Relaxed structures from a DFT study of the coincidence interface of C54 TiSi2(001) with N-terminated TiN(111)

They can include metastable forms and reference structures, such as a clean host or a free molecule. Learned potentials proposed many of the starting structures, and made any amorphous part.

A slab (N76Si64Ti89), relaxed in r2SCAN with the first 38 atoms held:
229
Lattice="11.873 4.1324 0 2.3153 12.3972 0 0 0 28.3006" pbc="T T F"
Ti 2.997 1.45 21.079
Ti 7.494 3.625 21.079
Ti 4.613 3.842 21.079
Ti 1.732 4.06 21.079
Ti 11.99 5.8 21.079
Ti 9.109 6.017 21.079
Ti 6.228 6.235 21.079
Ti 3.347 6.452 21.079
Ti 10.724 8.41 21.079
Ti 7.843 8.627 21.079
Ti 4.963 8.845 21.079
Ti 2.082 9.062 21.079
Ti 12.34 10.802 21.079
Ti 9.459 11.02 21.079
Ti 6.578 11.237 21.079
Ti 3.697 11.455 21.079
Ti 11.074 13.412 21.079
Ti 8.193 13.63 21.079
Ti 12.69 15.805 21.079
N 0 0 22.301
N 4.496 2.175 22.301
N 1.615 2.392 22.301
N 8.992 4.35 22.301
N 6.111 4.567 22.301
N 3.231 4.785 22.301
N 10.608 6.742 22.301
N 7.727 6.96 22.301
N 4.846 7.177 22.301
N 1.965 7.395 22.301
N 12.223 9.135 22.301
N 9.342 9.352 22.301
N 6.461 9.57 22.301
N 3.581 9.787 22.301
N 10.958 11.745 22.301
N 8.077 11.962 22.301
N 5.196 12.18 22.301
N 12.573 14.137 22.301
N 9.692 14.355 22.301
Si 1.463 2.455 4.865
Si 3.991 3.633 4.942
Si 11.115 7.805 4.917
Si 13.586 14.705 4.949
Si 6.274 2.401 4.98
Ti 1.648 5.143 4.961
Ti 6.319 5.122 5.013
Ti 10.961 5.096 4.981
Si 8.637 6.584 4.974
Si 6.396 7.824 4.961
Ti 8.779 9.267 5.006
Si 6.507 10.47 4.987
Si 11.269 10.512 4.986
Si 8.451 12.119 4.979
Si 13.242 12.122 4.982
Si 3.686 12.162 4.978
Ti 6.186 13.338 4.95
Si 8.482 3.75 5.075
Si 4.163 6.503 5.061
Ti 3.995 9.256 5.059
Ti 10.964 13.397 5.055
Si 2.684 1.663 7.02
Ti 5.08 11.29 7.001
Ti 9.868 11.33 7.013
Si 0.357 0.326 7.124
Si 2.827 4.464 7.055
Si 9.805 5.807 7.109
Ti 2.758 7.206 7.061
Ti 12.266 7.19 7.107
Si 9.96 8.552 7.104
Si 2.682 9.923 7.113
Si 7.5 9.898 7.141
Si 12.267 9.92 7.122
Si 7.444 12.729 7.113
Si 12.255 12.717 7.141
Si 9.745 14.078 7.149
Ti 12.189 15.431 7.07
Ti 5.107 3.057 7.171
Si 7.524 4.472 7.204
Si 5.106 5.784 7.196
Ti 7.517 7.189 7.184
Si 5.206 8.542 7.153
Ti 2.769 3.041 9.124
Si 0.347 1.674 9.232
Si 9.894 4.45 9.238
Si 12.269 8.578 9.232
Si 9.848 9.941 9.209
Ti 2.736 11.308 9.248
Ti 7.448 11.325 9.231
Si 5.104 12.706 9.171
Ti 7.476 3.032 9.32
Si 2.73 5.793 9.263
Si 7.44 5.795 9.346
Ti 9.881 7.188 9.273
Si 2.783 8.578 9.26
Si 7.537 8.593 9.323
Si 5.059 9.94 9.257
Ti 12.256 11.311 9.279
Si 9.909 12.658 9.261
Si 7.373 14.024 9.287
Si 12.14 14.091 9.301
Si 5.176 4.458 9.351
Ti 5.116 7.205 9.352
Si 1.609 3.69 11.2
Si 8.667 10.563 11.27
Ti 8.66 13.276 11.349
Si 13.381 16.172 11.274
Ti 1.593 1.037 11.365
Si 3.815 2.371 11.371
Ti 8.678 5.153 11.433
Si 1.67 6.472 11.394
Si 11.189 6.464 11.383
Si 8.678 7.876 11.442
Si 3.799 8.025 11.431
Ti 11.049 9.204 11.375
Si 6.221 12.073 11.36
Ti 13.394 13.416 11.374
Si 6.053 3.395 11.453
Ti 3.935 5.105 11.499
Si 6.361 6.686 11.503
Ti 6.29 9.304 11.452
Si 3.961 10.747 11.467
Si 11.048 11.895 11.482
Si 11.06 14.837 11.504
Si 6.481 4.939 13.055
Ti 9.598 10.928 13.546
Ti 11.026 13.361 13.589
Ti 12.578 15.841 13.589
Ti 1.715 3.986 13.68
Si 6.259 7.911 13.75
Si 6.539 11.04 13.702
Si 8.957 6.072 13.767
Si 10.688 8.444 13.789
Si 2.088 8.904 13.778
Si 3.65 11.346 13.774
Si 8.145 13.693 13.764
N 5.168 11.903 14.544
N 7.938 11.905 14.545
N 10.41 6.851 14.596
N 2.382 12.285 14.629
N 6.158 4.616 14.738
N 3.174 4.754 14.663
N 7.681 7.029 14.665
N 12.149 9.042 14.722
N 6.479 9.535 14.726
N 3.439 9.796 14.658
N 12.565 14.114 14.708
N 9.594 14.256 14.735
N 4.592 2.053 14.774
N 1.615 2.417 14.758
N 9.023 4.504 14.758
N 4.987 7.27 14.811
N 1.981 7.516 14.826
N 9.431 9.345 14.784
N 10.904 11.755 14.781
Ti 4.651 5.508 15.773
Ti 1.479 0.779 15.908
Ti 3.202 3.04 15.856
Ti 6.028 2.953 15.922
Ti 1.833 5.806 15.862
Ti 3.543 8.095 15.949
Ti 11.14 15.116 15.946
Ti 10.553 5.103 15.985
Ti 7.611 5.298 16.013
Ti 12.132 7.427 16.029
Ti 10.916 10.104 16.009
Ti 7.992 10.262 16.017
Ti 12.377 12.49 15.985
Ti 6.661 12.851 15.995
Ti 9.177 7.75 16.05
Ti 5.058 10.425 16.056
Ti 2.121 10.711 16.055
Ti 9.536 12.652 16.069
Ti 6.379 7.894 16.184
N 4.616 3.856 17.141
N 2.995 1.433 17.177
N 7.475 3.637 17.221
N 1.738 4.065 17.168
N 12.014 5.789 17.223
N 9.122 6.037 17.224
N 6.225 6.221 17.247
N 3.356 6.448 17.155
N 10.74 8.419 17.241
N 2.072 9.064 17.242
N 12.358 10.814 17.237
N 6.568 11.207 17.232
N 3.683 11.435 17.203
N 11.042 13.434 17.233
N 8.162 13.62 17.222
N 12.662 15.827 17.218
N 7.863 8.641 17.305
N 4.947 8.83 17.284
N 9.462 11.005 17.257
Ti 4.484 2.174 18.431
Ti 1.626 2.38 18.434
Ti 8.989 4.358 18.448
Ti 3.225 4.782 18.416
Ti 1.969 7.395 18.43
Ti 0.009 0.012 18.454
Ti 6.095 4.578 18.455
Ti 10.627 6.722 18.456
Ti 7.756 6.967 18.529
Ti 4.841 7.178 18.475
Ti 12.232 9.128 18.497
Ti 9.342 9.361 18.482
Ti 6.463 9.568 18.481
Ti 3.588 9.781 18.502
Ti 10.95 11.746 18.488
Ti 8.048 11.952 18.496
Ti 5.19 12.174 18.455
Ti 12.559 14.149 18.495
Ti 9.675 14.364 18.465
N 3.119 3.123 19.647
N 1.504 0.725 19.666
N 5.983 2.905 19.661
N 10.498 5.073 19.675
N 7.606 5.29 19.675
N 4.717 5.496 19.659
N 1.857 5.723 19.655
N 12.122 7.474 19.666
N 9.239 7.68 19.692
N 6.345 7.886 19.693
N 3.459 8.114 19.678
N 10.864 10.081 19.685
N 7.968 10.303 19.701
N 5.067 10.518 19.686
N 2.187 10.728 19.672
N 12.454 12.478 19.674
N 9.567 12.692 19.67
N 6.687 12.906 19.669
N 11.179 15.081 19.674

A slab (N76Si66Ti90), relaxed in r2SCAN with the first 38 atoms held:
232
Lattice="11.873 4.1324 0 2.3153 12.3972 0 0 0 28.3006" pbc="T T F"
Ti 2.997 1.45 21.079
Ti 7.494 3.625 21.079
Ti 4.613 3.842 21.079
Ti 1.732 4.06 21.079
Ti 11.99 5.8 21.079
Ti 9.109 6.017 21.079
Ti 6.228 6.235 21.079
Ti 3.347 6.452 21.079
Ti 10.724 8.41 21.079
Ti 7.843 8.627 21.079
Ti 4.963 8.845 21.079
Ti 2.082 9.062 21.079
Ti 12.34 10.802 21.079
Ti 9.459 11.02 21.079
Ti 6.578 11.237 21.079
Ti 3.697 11.455 21.079
Ti 11.074 13.412 21.079
Ti 8.193 13.63 21.079
Ti 12.69 15.805 21.079
N 0 0 22.301
N 4.496 2.175 22.301
N 1.615 2.392 22.301
N 8.992 4.35 22.301
N 6.111 4.567 22.301
N 3.231 4.785 22.301
N 10.608 6.742 22.301
N 7.727 6.96 22.301
N 4.846 7.177 22.301
N 1.965 7.395 22.301
N 12.223 9.135 22.301
N 9.342 9.352 22.301
N 6.461 9.57 22.301
N 3.581 9.787 22.301
N 10.958 11.745 22.301
N 8.077 11.962 22.301
N 5.196 12.18 22.301
N 12.573 14.137 22.301
N 9.692 14.355 22.301
Si 1.349 2.736 4.854
Si 6.1 2.681 4.889
Si 3.811 3.876 4.886
Ti 1.527 5.428 4.893
Ti 6.135 5.397 4.898
Ti 10.831 5.403 4.921
Si 8.478 6.835 4.898
Si 6.263 8.106 4.864
Si 11.016 8.102 4.878
Si 6.384 10.758 4.936
Si 11.125 10.773 4.902
Si 3.522 12.442 4.928
Si 8.31 12.414 4.937
Si 13.112 12.381 4.887
Ti 6.021 13.595 4.934
Si 13.45 14.977 4.898
Si 8.335 4.061 4.965
Si 4.005 6.853 4.952
Ti 8.647 9.538 4.954
Ti 3.859 9.576 4.976
Ti 10.822 13.688 4.955
Ti 4.946 11.595 6.943
Si 2.532 1.942 7.022
Si 2.686 4.739 7.013
Si 9.662 6.104 7.034
Ti 2.618 7.497 6.981
Si 5.062 8.827 7.042
Si 12.135 10.19 7.034
Ti 9.738 11.607 6.95
Si 12.119 13.005 7.029
Ti 12.037 15.718 6.975
Si 0.211 0.621 7.086
Ti 4.964 3.342 7.1
Si 7.359 4.76 7.085
Si 4.944 6.063 7.083
Ti 7.375 7.491 7.102
Ti 12.116 7.455 7.092
Si 9.816 8.828 7.06
Si 2.554 10.218 7.065
Si 7.376 10.204 7.092
Si 7.318 13.018 7.084
Si 9.601 14.362 7.05
Ti 2.627 3.326 9.123
Si 9.761 4.733 9.105
Ti 12.091 11.604 9.143
Si 4.906 1.928 9.245
Ti 7.359 3.316 9.204
Si 5.008 4.759 9.247
Si 2.547 6.094 9.178
Si 7.268 6.071 9.213
Ti 4.93 7.504 9.224
Ti 9.715 7.463 9.234
Si 2.648 8.874 9.201
Si 12.119 8.879 9.178
Si 4.941 10.213 9.153
Si 9.693 10.224 9.164
Ti 2.586 11.6 9.202
Ti 7.318 11.622 9.206
Si 4.98 12.984 9.184
Si 9.771 12.955 9.18
Si 12.031 14.329 9.192
Si 12.086 6.072 9.273
Si 7.356 8.879 9.258
Si 1.41 4.017 11.18
Si 10.795 4.002 11.218
Ti 8.537 5.38 11.241
Si 6.032 3.771 11.342
Si 1.46 6.853 11.269
Si 6.183 6.964 11.298
Ti 10.931 9.483 11.325
Si 3.915 10.883 11.289
Si 8.524 10.883 11.259
Ti 8.572 13.624 11.302
Ti 1.496 1.295 11.427
Si 3.728 2.779 11.409
Ti 3.786 5.486 11.391
Si 10.971 6.801 11.409
Si 8.548 8.279 11.382
Ti 6.149 9.609 11.43
Si 10.928 12.154 11.366
Si 6.164 12.397 11.431
Ti 13.323 13.721 11.351
Si 10.949 15.003 11.421
Si 3.688 8.22 11.506
Si 5.728 5.345 13.026
Si 7.813 6.801 13.134
Si 2.729 11.892 13.062
Ti 10.308 5.207 13.406
Ti 9.626 10.964 13.498
Ti 7.597 3.666 13.591
Ti 1.792 4.06 13.609
Ti 11.147 13.399 13.56
Si 2.885 1.364 13.693
Si 3.413 6.426 13.746
Si 4.967 8.866 13.743
Si 6.477 11.17 13.685
Si 8.139 13.607 13.704
Si 10.705 8.44 13.754
Si 2.063 9.051 13.757
N 7.958 11.924 14.532
N 4.439 1.981 14.565
N 6.112 4.633 14.65
N 10.596 6.847 14.631
N 2.118 7.428 14.61
N 3.571 9.664 14.637
N 1.743 2.354 14.697
N 11.829 4.126 14.69
N 9.025 4.354 14.749
N 4.779 7.29 14.664
N 12.192 9.033 14.681
N 9.435 9.338 14.728
N 6.323 9.653 14.704
N 10.935 11.764 14.735
N 5.274 12.178 14.654
N 9.599 14.301 14.667
N 3.203 4.914 14.762
N 7.701 7.02 14.824
N 12.658 14.024 14.764
Ti 11.211 15.058 15.947
Ti 1.484 0.732 15.975
Ti 5.998 2.934 15.958
Ti 3.169 3.162 15.978
Ti 10.46 5.059 16.02
Ti 7.61 5.31 15.975
Ti 4.76 5.489 15.989
Ti 1.779 5.749 15.997
Ti 12.153 7.394 15.974
Ti 9.214 7.718 15.979
Ti 6.351 7.905 16.004
Ti 10.902 10.096 15.988
Ti 7.993 10.252 15.977
Ti 4.992 10.558 16.049
Ti 2.159 10.729 15.988
Ti 12.403 12.401 16.001
Ti 9.577 12.69 16.013
Ti 3.454 8.128 16.112
Ti 6.682 12.879 16.083
N 3 1.459 17.213
N 7.495 3.616 17.193
N 4.634 3.854 17.223
N 1.749 4.056 17.198
N 11.991 5.785 17.223
N 9.115 6.025 17.22
N 6.227 6.252 17.217
N 3.343 6.442 17.232
N 10.744 8.395 17.21
N 7.839 8.627 17.214
N 4.955 8.864 17.239
N 2.061 9.061 17.243
N 9.451 11.011 17.211
N 6.573 11.215 17.218
N 3.661 11.467 17.235
N 11.066 13.402 17.219
N 8.193 13.639 17.225
N 12.68 15.797 17.223
N 12.341 10.794 17.271
Ti 6.454 9.575 18.45
Ti 4.494 2.183 18.453
Ti 1.636 2.384 18.461
Ti 8.98 4.341 18.472
Ti 6.109 4.582 18.462
Ti 3.235 4.79 18.46
Ti 10.62 6.737 18.474
Ti 7.734 6.967 18.451
Ti 4.854 7.19 18.486
Ti 1.955 7.392 18.484
Ti 12.228 9.126 18.466
Ti 9.329 9.347 18.465
Ti 3.587 9.79 18.493
Ti 10.951 11.721 18.47
Ti 8.056 11.961 18.482
Ti 5.192 12.177 18.473
Ti 2.333 12.397 18.454
Ti 12.575 14.132 18.472
Ti 9.673 14.347 18.464
N 1.497 0.729 19.678
N 6 2.905 19.667
N 3.118 3.12 19.675
N 10.481 5.076 19.666
N 7.614 5.29 19.665
N 4.735 5.511 19.677
N 1.853 5.721 19.679
N 12.11 7.46 19.671
N 9.234 7.685 19.671
N 6.347 7.902 19.679
N 3.463 8.12 19.68
N 10.842 10.068 19.677
N 7.969 10.295 19.672
N 5.075 10.518 19.685
N 2.184 10.73 19.678
N 12.447 12.469 19.681
N 9.571 12.686 19.672
N 6.698 12.907 19.672
N 11.185 15.08 19.671

A slab (N76Si68Ti91), relaxed in r2SCAN with the first 38 atoms held:
235
Lattice="11.873 4.1324 0 2.3153 12.3972 0 0 0 28.3006" pbc="T T F"
Ti 2.997 1.45 21.079
Ti 7.494 3.625 21.079
Ti 4.613 3.842 21.079
Ti 1.732 4.06 21.079
Ti 11.99 5.8 21.079
Ti 9.109 6.017 21.079
Ti 6.228 6.235 21.079
Ti 3.347 6.452 21.079
Ti 10.724 8.41 21.079
Ti 7.843 8.627 21.079
Ti 4.963 8.845 21.079
Ti 2.082 9.062 21.079
Ti 12.34 10.802 21.079
Ti 9.459 11.02 21.079
Ti 6.578 11.237 21.079
Ti 3.697 11.455 21.079
Ti 11.074 13.412 21.079
Ti 8.193 13.63 21.079
Ti 12.69 15.805 21.079
N 0 0 22.301
N 4.496 2.175 22.301
N 1.615 2.392 22.301
N 8.992 4.35 22.301
N 6.111 4.567 22.301
N 3.231 4.785 22.301
N 10.608 6.742 22.301
N 7.727 6.96 22.301
N 4.846 7.177 22.301
N 1.965 7.395 22.301
N 12.223 9.135 22.301
N 9.342 9.352 22.301
N 6.461 9.57 22.301
N 3.581 9.787 22.301
N 10.958 11.745 22.301
N 8.077 11.962 22.301
N 5.196 12.18 22.301
N 12.573 14.137 22.301
N 9.692 14.355 22.301
Si 6.115 10.201 4.642
Si 1.505 2.128 4.744
Si 3.914 3.225 4.707
Si 8.75 3.256 4.71
Ti 11.128 4.667 4.711
Si 8.889 5.939 4.742
Si 11.073 7.402 4.69
Si 6.02 7.541 4.731
Si 3.783 11.338 4.703
Ti 6.042 12.935 4.732
Si 8.406 14.326 4.709
Si 13.242 14.369 4.68
Ti 6.356 4.631 4.757
Ti 1.586 4.765 4.827
Si 4.111 5.879 4.758
Ti 3.713 8.693 4.764
Ti 8.6 8.783 4.774
Si 11.137 10.051 4.781
Si 8.296 11.652 4.765
Si 13.058 11.695 4.783
Ti 10.815 12.937 4.776
Ti 7.45 6.741 6.74
Ti 2.647 6.712 6.781
Si 9.851 8.078 6.834
Si 2.545 9.475 6.84
Si 7.317 9.542 6.778
Ti 9.727 10.866 6.811
Si 2.607 1.21 6.903
Ti 5.058 2.618 6.938
Si 2.76 3.965 6.913
Si 7.527 3.952 6.874
Si 5.089 5.313 6.9
Si 9.837 5.293 6.887
Ti 12.191 6.756 6.944
Si 5.019 8.119 6.89
Si 12.144 9.468 6.942
Ti 4.985 10.852 6.888
Si 2.7 12.272 6.867
Si 7.351 12.327 6.905
Si 12.085 12.285 6.929
Si 9.644 13.636 6.889
Ti 12.122 14.965 6.926
Si 7.414 8.199 8.875
Si 9.833 3.988 9.023
Si 7.362 5.313 8.952
Si 2.633 5.355 9.007
Ti 5.052 6.715 9.034
Ti 9.805 6.711 9.013
Si 2.643 8.092 8.985
Si 9.724 9.428 8.986
Si 4.959 9.468 9.007
Ti 2.656 10.847 8.964
Ti 7.357 10.868 8.987
Si 5.034 12.264 9.049
Si 9.792 12.304 9.027
Si 0.287 1.183 9.078
Ti 2.684 2.576 9.062
Ti 7.441 2.611 9.064
Si 5.109 3.998 9.093
Si 12.174 8.101 9.125
Ti 12.097 10.896 9.053
Si 7.331 13.597 9.085
Si 12.083 13.622 9.121
Si 8.185 7.165 10.851
Si 3.908 7.679 11.041
Si 8.808 10.479 10.954
Si 13.358 15.691 11.022
Si 1.303 5.874 11.104
Si 3.861 10.192 11.111
Si 3.9 1.828 11.244
Si 1.398 3.134 11.173
Si 6.168 3.347 11.242
Ti 3.792 4.608 11.191
Ti 8.647 4.762 11.167
Si 11.064 6.015 11.245
Ti 6.186 8.801 11.165
Si 6.19 11.57 11.196
Ti 8.656 13.049 11.25
Ti 10.896 8.831 11.287
Ti 3.838 12.832 11.296
Ti 13.346 12.865 11.252
Si 11.029 14.551 11.324
Si 6.146 5.917 11.371
Si 10.998 11.642 11.37
Si 8.52 8.708 12.452
Si 2.832 6.529 12.661
Si 6.985 10.279 13.099
Ti 7.567 3.502 13.42
Ti 1.746 4.243 13.427
Ti 12.674 15.763 13.392
Ti 12.333 10.821 13.549
Ti 9.428 10.988 13.484
Ti 11.068 13.307 13.486
Si 2.754 1.414 13.608
Si 4.458 3.907 13.595
Si 9.052 5.989 13.609
Si 5.059 8.78 13.619
Si 3.66 11.643 13.625
Si 6.18 6.242 13.699
Si 2.005 8.991 13.681
Si 8.203 13.492 13.676
Si 10.673 8.415 13.759
N 3.625 9.778 14.282
N 4.454 2.143 14.353
N 5.958 4.59 14.453
N 9.004 4.4 14.638
N 7.664 6.772 14.558
N 10.409 6.809 14.561
N 4.976 7.25 14.585
N 5.087 12.253 14.604
N 1.709 2.401 14.655
N 12.152 9.075 14.707
N 6.346 9.621 14.668
N 2.362 12.267 14.7
N 12.659 14.098 14.668
N 9.569 14.306 14.656
N 3.289 4.676 14.785
N 1.996 7.536 14.794
N 9.432 9.314 14.811
N 10.938 11.721 14.757
N 8.05 12.056 14.772
Ti 10.515 5.047 15.906
Ti 1.868 5.723 15.946
Ti 11.182 15.066 15.945
Ti 1.439 0.752 16.011
Ti 6.005 2.912 16.041
Ti 7.618 5.237 16.021
Ti 4.693 5.498 16.02
Ti 12.15 7.421 15.953
Ti 9.163 7.709 16.03
Ti 6.404 7.909 16.022
Ti 3.473 8.063 16.047
Ti 10.887 10.113 16.011
Ti 7.984 10.302 15.967
Ti 5.082 10.563 16.023
Ti 12.407 12.486 16.018
Ti 9.611 12.682 15.986
Ti 6.673 12.856 16.02
Ti 3.093 3.085 16.057
Ti 2.165 10.732 16.066
N 2.991 1.431 17.228
N 7.492 3.596 17.223
N 4.618 3.839 17.229
N 1.72 4.056 17.2
N 11.953 5.805 17.209
N 9.109 5.998 17.192
N 6.236 6.229 17.201
N 3.346 6.454 17.228
N 10.721 8.394 17.207
N 7.848 8.652 17.237
N 4.972 8.858 17.193
N 2.095 9.046 17.237
N 12.364 10.797 17.238
N 9.454 11.018 17.22
N 6.576 11.24 17.215
N 3.682 11.451 17.225
N 8.182 13.631 17.218
N 12.683 15.799 17.197
N 11.075 13.428 17.25
Ti 0.01 0.007 18.449
Ti 8.987 4.344 18.446
Ti 3.243 4.783 18.447
Ti 6.465 9.569 18.432
Ti 4.478 2.185 18.492
Ti 1.612 2.381 18.456
Ti 6.113 4.575 18.469
Ti 10.604 6.718 18.464
Ti 7.714 6.965 18.467
Ti 4.863 7.183 18.464
Ti 1.975 7.392 18.475
Ti 12.226 9.121 18.487
Ti 9.317 9.339 18.474
Ti 3.601 9.794 18.494
Ti 10.95 11.743 18.49
Ti 8.051 11.97 18.48
Ti 5.175 12.186 18.462
Ti 12.581 14.138 18.489
Ti 9.692 14.359 18.468
N 1.492 0.728 19.684
N 5.991 2.9 19.672
N 3.109 3.118 19.677
N 10.484 5.074 19.671
N 7.617 5.288 19.67
N 4.73 5.513 19.675
N 1.842 5.72 19.674
N 12.095 7.465 19.667
N 9.23 7.682 19.668
N 6.351 7.903 19.673
N 3.472 8.119 19.675
N 10.849 10.073 19.672
N 7.968 10.303 19.676
N 5.079 10.513 19.677
N 2.201 10.726 19.674
N 12.457 12.469 19.681
N 9.573 12.684 19.679
N 6.696 12.908 19.678
N 11.192 15.075 19.676

A slab (N76Si52Ti83), relaxed in r2SCAN with the first 38 atoms held:
211
Lattice="11.873 4.1324 0 2.3153 12.3972 0 0 0 28.3006" pbc="T T F"
Ti 1.499 0.725 21.079
Ti 5.995 2.9 21.079
Ti 3.114 3.117 21.079
Ti 10.491 5.075 21.079
Ti 7.61 5.292 21.079
Ti 4.729 5.51 21.079
Ti 1.849 5.727 21.079
Ti 12.106 7.467 21.079
Ti 9.226 7.685 21.079
Ti 6.345 7.902 21.079
Ti 3.464 8.12 21.079
Ti 10.841 10.077 21.079
Ti 7.96 10.295 21.079
Ti 5.079 10.512 21.079
Ti 2.199 10.73 21.079
Ti 12.456 12.47 21.079
Ti 9.576 12.687 21.079
Ti 6.695 12.905 21.079
Ti 11.191 15.08 21.079
N 0 0 22.301
N 4.496 2.175 22.301
N 1.615 2.392 22.301
N 8.992 4.35 22.301
N 6.111 4.567 22.301
N 3.231 4.785 22.301
N 10.608 6.742 22.301
N 7.727 6.96 22.301
N 4.846 7.177 22.301
N 1.965 7.395 22.301
N 12.223 9.135 22.301
N 9.342 9.352 22.301
N 6.461 9.57 22.301
N 3.581 9.787 22.301
N 10.958 11.745 22.301
N 8.077 11.962 22.301
N 5.196 12.18 22.301
N 12.573 14.137 22.301
N 9.692 14.355 22.301
Ti 0.37 0.868 7.035
Si 2.775 2.24 6.981
Si 5.452 3.585 6.969
Ti 3.007 4.981 7.024
Si 5.596 6.259 7.027
Si 7.809 7.669 6.983
Si 12.452 7.687 7.01
Si 2.695 7.883 7.028
Ti 5.238 9.102 7.006
Si 7.823 10.331 7.011
Si 2.717 10.532 6.992
Si 4.925 11.957 6.971
Ti 7.527 13.276 7.02
Si 9.949 14.671 7.027
Ti 7.832 4.965 7.079
Si 10.064 6.564 7.081
Ti 10.151 9.197 7.071
Si 12.654 10.384 7.058
Si 9.738 11.984 7.055
Ti 12.258 13.15 7.102
Si 12.338 15.788 7.119
Ti 4.136 7.084 9.025
Ti 6.382 11.199 8.982
Si 4.036 1.559 9.132
Si 4.201 4.299 9.116
Si 6.538 8.41 9.052
Si 3.989 9.821 9.077
Ti 11.194 11.187 9.071
Si 4.032 12.643 9.134
Ti 6.465 2.899 9.226
Ti 1.75 2.959 9.215
Si 8.925 4.265 9.25
Si 1.761 5.622 9.206
Si 6.493 5.576 9.213
Si 11.289 8.443 9.226
Si 1.728 8.454 9.233
Si 8.835 9.798 9.164
Si 8.764 12.623 9.224
Si 11.073 13.901 9.238
Si 11.206 5.653 9.274
Ti 8.872 7.036 9.289
Ti 13.552 15.291 9.314
Si 6.402 9.804 11.112
Si 3.983 5.652 11.159
Ti 6.381 7.066 11.248
Ti 4.12 11.163 11.215
Si 1.835 1.549 11.254
Ti 4.096 2.969 11.29
Ti 1.722 6.998 11.335
Si 4.119 8.418 11.34
Si 8.512 8.503 11.307
Si 11.37 9.854 11.316
Ti 8.747 11.143 11.335
Si 11.16 12.496 11.334
Si 6.46 12.573 11.31
Si 11.397 4.31 11.449
Si 8.871 5.53 11.447
Ti 11.17 7.113 11.399
Ti 11.156 15.27 11.406
Si 1.68 4.264 11.522
Si 6.514 4.31 11.465
Si 8.697 13.891 11.457
Si 13.439 13.855 11.477
Si 9.742 9.357 13.034
Si 7.94 6.916 13.127
Si 3.289 9.802 13.108
Si 5.818 11.039 13.266
Si 5.603 8.162 13.37
Ti 4.985 5.499 13.463
Ti 3.741 12.886 13.469
Ti 6.027 2.871 13.646
Si 3.197 3.143 13.647
Ti 10.405 5.092 13.631
Si 9.398 11.93 13.587
Ti 12.438 12.566 13.595
Si 1.784 5.815 13.684
Si 12.083 7.483 13.731
Si 11.192 15.119 13.877
N 6.228 9.568 14.324
N 1.666 2.473 14.495
N 3.171 4.803 14.487
N 12.356 9.055 14.633
N 10.851 11.827 14.644
N 5.222 12.114 14.646
N 4.428 2.275 14.738
N 11.847 4.171 14.742
N 4.897 7.181 14.674
N 1.882 7.302 14.731
N 9.007 4.272 14.815
N 6.111 4.546 14.761
N 10.755 6.762 14.771
N 7.795 6.966 14.82
N 9.417 9.334 14.758
N 3.481 9.741 14.819
N 8.158 11.978 14.815
N 12.453 14.177 14.801
N 9.757 14.421 14.785
Ti 3.05 1.41 15.949
Ti 7.894 8.649 15.904
Ti 6.607 11.257 15.915
Ti 3.665 11.445 15.949
Ti 7.475 3.708 16.031
Ti 9.155 6.019 15.986
Ti 6.258 6.216 15.967
Ti 3.335 6.497 15.95
Ti 10.726 8.398 15.996
Ti 4.928 8.839 15.961
Ti 2.026 9.045 15.964
Ti 12.257 10.798 15.997
Ti 9.481 11.004 16.034
Ti 8.176 13.646 15.961
Ti 12.77 15.798 16.021
Ti 4.614 3.878 16.06
Ti 1.766 4.07 16.078
Ti 12.035 5.779 16.055
Ti 10.996 13.419 16.074
N 1.536 0.705 17.217
N 5.99 2.913 17.24
N 3.122 3.099 17.234
N 10.521 5.079 17.242
N 7.637 5.324 17.247
N 4.726 5.548 17.213
N 1.841 5.734 17.212
N 12.135 7.472 17.238
N 9.236 7.701 17.198
N 6.356 7.92 17.173
N 3.45 8.118 17.197
N 7.946 10.288 17.195
N 5.085 10.498 17.175
N 2.206 10.701 17.241
N 12.425 12.454 17.23
N 6.695 12.89 17.193
N 10.835 10.057 17.251
N 9.545 12.697 17.263
N 11.19 15.095 17.27
Ti 7.728 6.978 18.438
Ti 3.579 9.773 18.447
Ti 8.07 11.957 18.442
Ti 5.191 12.164 18.446
Ti 4.48 2.18 18.463
Ti 1.634 2.389 18.469
Ti 9.006 4.361 18.489
Ti 6.105 4.585 18.482
Ti 3.24 4.79 18.473
Ti 10.632 6.754 18.482
Ti 4.855 7.173 18.451
Ti 1.964 7.374 18.451
Ti 12.226 9.135 18.471
Ti 9.341 9.362 18.459
Ti 6.464 9.571 18.461
Ti 10.958 11.733 18.497
Ti 2.332 12.396 18.484
Ti 12.577 14.118 18.487
Ti 9.67 14.356 18.506
N 3.003 1.435 19.676
N 7.496 3.635 19.681
N 4.614 3.844 19.675
N 1.739 4.059 19.676
N 11.993 5.796 19.679
N 9.115 6.025 19.672
N 6.232 6.247 19.671
N 3.35 6.457 19.671
N 10.724 8.41 19.681
N 7.836 8.631 19.658
N 4.967 8.845 19.654
N 2.082 9.058 19.673
N 12.338 10.805 19.682
N 9.448 11.018 19.679
N 6.572 11.226 19.661
N 3.705 11.443 19.668
N 11.065 13.416 19.682
N 8.188 13.631 19.683
N 12.693 15.801 19.679
